Relaxed structures: Fm-3m RbH(110) on Fm-3m RbCl(100)

5 cells of RbH(110) on 6 of RbCl(100), with [1-11] along [01-3]; the film is strained by +4.3% and −1.7% in the plane and +0.3% along its normal. The learned potential PET-MAD placed the film on the substrate, for up to three pairs of terminations. DFT then relaxed up to 6 Å on each side of the interface, with the rest of the substrate held and the rest of the film rigid, and the same atoms of each slab alone.

The interface (36 Cl, 45 H and 81 Rb atoms), relaxed in r2SCAN+rVV10:
162
Lattice="4.634 9.268 0 -9.268 9.268 0 0 0 50.4" pbc="T T F"
Cl -0.005 0.005 7.26
Rb -2.32 2.321 7.263
Cl -4.639 4.639 7.26
Cl -0.005 4.639 7.26
Rb -6.954 6.955 7.263
Rb -2.32 6.955 7.263
Rb 2.314 6.955 7.263
Cl -4.639 9.273 7.26
Cl -0.005 9.273 7.26
Rb -6.954 11.589 7.263
Rb -2.32 11.589 7.263
Cl -4.639 13.907 7.26
Cl -2.314 2.325 10.511
Rb -4.626 4.642 10.52
Rb 0.008 4.642 10.52
Cl -6.948 6.958 10.511
Cl -2.314 6.959 10.511
Cl 2.32 6.959 10.511
Rb -9.26 9.276 10.52
Rb -4.626 9.276 10.52
Rb 0.008 9.276 10.52
Cl -6.948 11.593 10.511
Cl -2.314 11.592 10.511
Rb -4.626 13.91 10.52
Cl 0 0 13.806
Rb -2.317 2.317 13.806
Cl -4.634 4.634 13.806
Cl 0 4.634 13.806
Rb -6.951 6.951 13.806
Rb -2.317 6.951 13.806
Rb 2.317 6.951 13.806
Cl -4.634 9.268 13.806
Cl 0 9.268 13.806
Rb -6.951 11.585 13.806
Rb -2.317 11.585 13.806
Cl -4.634 13.902 13.806
Rb 0 0 17.082
Cl -2.317 2.317 17.082
Rb -4.634 4.634 17.082
Rb 0 4.634 17.082
Cl -6.951 6.951 17.082
Cl -2.317 6.951 17.082
Cl 2.317 6.951 17.082
Rb -4.634 9.268 17.082
Rb 0 9.268 17.082
Cl -6.951 11.585 17.082
Cl -2.317 11.585 17.082
Rb -4.634 13.902 17.082
Rb -6.85 6.875 20.298
Rb -2.36 6.957 20.341
Rb 2.203 7.048 20.275
Cl -4.743 14.023 20.317
Cl -0.027 4.629 20.416
Cl -9.183 9.203 20.383
Cl -4.66 9.296 20.416
Cl -0.11 9.384 20.358
Rb -6.951 11.612 20.42
Rb -2.443 11.693 20.36
Cl 0.083 13.783 20.382
Rb 2.398 11.496 20.45
Cl 2.011 7.319 23.427
Rb -0.352 9.589 23.541
Rb -4.91 14.327 23.512
Cl -2.065 15.955 23.472
Cl -2.389 6.998 23.554
Rb -8.917 9.006 23.613
Cl -2.688 11.903 23.604
Rb 0.196 13.574 23.697
Rb -0.05 4.748 23.753
Rb -4.694 9.301 23.825
Cl -6.939 11.724 23.814
Cl 2.593 11.204 23.962
Rb 2.19 8.544 26.352
H -0.177 12.798 26.421
H -5.747 15.133 26.444
Rb 0.486 2.06 26.539
H -7.725 8.659 26.486
Rb -4.757 12.361 26.496
H -0.657 4.709 26.571
H -3.598 9.681 26.551
Rb -1.731 15.169 26.573
Rb -2.216 7.136 26.709
H -0.06 8.247 28.246
Rb -2.723 3.599 28.305
Rb -1.594 11.04 28.251
Rb 1.27 5.369 28.478
H 3.354 10.076 28.478
H -6.781 11.903 28.548
H -4.191 6.479 28.591
Rb -5.517 9.175 28.556
H -3.141 13.718 28.569
Rb -4.456 16.521 28.623
H -0.785 4.539 30.533
Rb 0.579 1.728 30.59
H 2.918 6.406 30.635
Rb -2.167 7.321 30.577
Rb 1.516 9.186 30.569
H -3.516 10.085 30.56
H 0.163 11.892 30.566
Rb -4.924 12.827 30.618
Rb -1.217 14.608 30.605
H -7.274 8.194 30.652
Rb -2.63 3.581 32.679
Rb 1.077 5.434 32.679
H -4.021 6.361 32.679
H -0.313 8.215 32.679
Rb -5.411 9.142 32.679
H 3.394 10.068 32.679
Rb -1.704 10.995 32.679
H -6.801 11.922 32.679
H -3.094 13.775 32.679
Rb -4.484 16.556 32.679
Rb 0.613 1.727 34.792
H -0.777 4.508 34.792
H 2.931 6.361 34.792
Rb -2.167 7.288 34.792
H -7.264 8.215 34.792
Rb 1.54 9.142 34.792
H -3.557 10.068 34.792
H 0.15 11.922 34.792
Rb -4.947 12.849 34.792
Rb -1.24 14.702 34.792
Rb -2.63 3.581 36.906
Rb 1.077 5.434 36.906
H -4.021 6.361 36.906
H -0.313 8.215 36.906
Rb -5.411 9.142 36.906
H 3.394 10.068 36.906
Rb -1.704 10.995 36.906
H -6.801 11.922 36.906
H -3.094 13.775 36.906
Rb -4.484 16.556 36.906
H -0.774 4.505 38.943
H 2.933 6.358 38.943
H -7.261 8.212 38.943
H -3.554 10.065 38.943
H 0.153 11.919 38.943
Rb 0.61 1.728 39.005
Rb -2.17 7.289 39.005
Rb 1.537 9.142 39.005
Rb -4.951 12.85 39.005
Rb -1.244 14.703 39.005
Rb -2.622 3.582 41.1
Rb 1.085 5.436 41.1
Rb -5.403 9.143 41.1
Rb -1.696 10.996 41.1
Rb -4.476 16.557 41.1
H -4.025 6.354 41.191
H -0.318 8.207 41.191
H 3.389 10.061 41.191
H -6.806 11.915 41.191
H -3.098 13.768 41.191
H -0.768 4.514 43.025
H 2.939 6.367 43.025
H -7.255 8.221 43.025
H -3.548 10.075 43.025
H 0.159 11.928 43.025
Rb 0.605 1.718 43.148
Rb -2.176 7.279 43.148
Rb 1.532 9.132 43.148
Rb -4.956 12.839 43.148
Rb -1.249 14.693 43.148

The strained slab of Fm-3m RbH(110) alone (45 H and 45 Rb atoms), relaxed in r2SCAN+rVV10:
90
Lattice="4.634 9.268 0 -9.268 9.268 0 0 0 30.24" pbc="T T F"
Rb -2.205 7.21 6.844
Rb 1.963 8.436 6.752
Rb 0.574 1.923 6.868
H -0.744 4.605 6.93
H -3.527 9.882 6.932
Rb -4.748 12.639 6.896
H -0.262 12.679 6.874
Rb -1.497 15.149 6.884
H -7.53 8.528 6.976
H -6.09 15.236 6.966
H -0.158 8.154 8.645
Rb -2.761 3.632 8.722
H 3.304 10.035 8.69
Rb -1.601 11.005 8.718
H -4.077 6.492 8.848
H -6.776 11.91 8.846
Rb 1.128 5.325 8.925
Rb -5.439 9.2 8.908
H -3.129 13.841 8.886
Rb -4.464 16.518 8.983
Rb 0.585 1.702 10.941
Rb -2.155 7.314 10.924
Rb 1.519 9.176 10.939
Rb -1.202 14.647 10.945
H -0.804 4.482 10.95
H 2.899 6.406 11.003
H -7.266 8.214 11.01
H -3.519 10.104 10.956
H 0.165 11.895 10.96
Rb -4.929 12.854 10.98
Rb -2.628 3.579 13.043
Rb 1.079 5.433 13.043
H -4.018 6.36 13.043
H -0.311 8.213 13.043
Rb -5.408 9.14 13.043
H 3.397 10.067 13.043
Rb -1.701 10.994 13.043
H -6.798 11.92 13.043
H -3.091 13.774 13.043
Rb -4.481 16.554 13.043
Rb 0.616 1.726 15.157
H -0.774 4.506 15.157
H 2.933 6.36 15.157
Rb -2.164 7.286 15.157
H -7.262 8.213 15.157
Rb 1.543 9.14 15.157
H -3.554 10.067 15.157
H 0.153 11.92 15.157
Rb -4.945 12.847 15.157
Rb -1.238 14.701 15.157
Rb -2.628 3.579 17.27
Rb 1.079 5.433 17.27
H -4.018 6.36 17.27
H -0.311 8.213 17.27
Rb -5.408 9.14 17.27
H 3.397 10.067 17.27
Rb -1.701 10.994 17.27
H -6.798 11.92 17.27
H -3.091 13.774 17.27
Rb -4.481 16.554 17.27
H -0.771 4.503 19.307
H 2.936 6.357 19.307
H -7.259 8.21 19.307
H -3.551 10.064 19.307
H 0.156 11.917 19.307
Rb 0.613 1.726 19.369
Rb -2.168 7.287 19.369
Rb 1.539 9.141 19.369
Rb -4.948 12.848 19.369
Rb -1.241 14.702 19.369
Rb -2.62 3.581 21.464
Rb 1.087 5.434 21.464
Rb -5.4 9.141 21.464
Rb -1.693 10.995 21.464
Rb -4.473 16.556 21.464
H -4.023 6.352 21.555
H -0.315 8.206 21.555
H 3.392 10.059 21.555
H -6.803 11.913 21.555
H -3.096 13.767 21.555
H -0.765 4.512 23.389
H 2.942 6.366 23.389
H -7.253 8.22 23.389
H -3.546 10.073 23.389
H 0.162 11.927 23.389
Rb 0.607 1.716 23.512
Rb -2.173 7.277 23.512
Rb 1.534 9.131 23.512
Rb -4.954 12.838 23.512
Rb -1.246 14.691 23.512
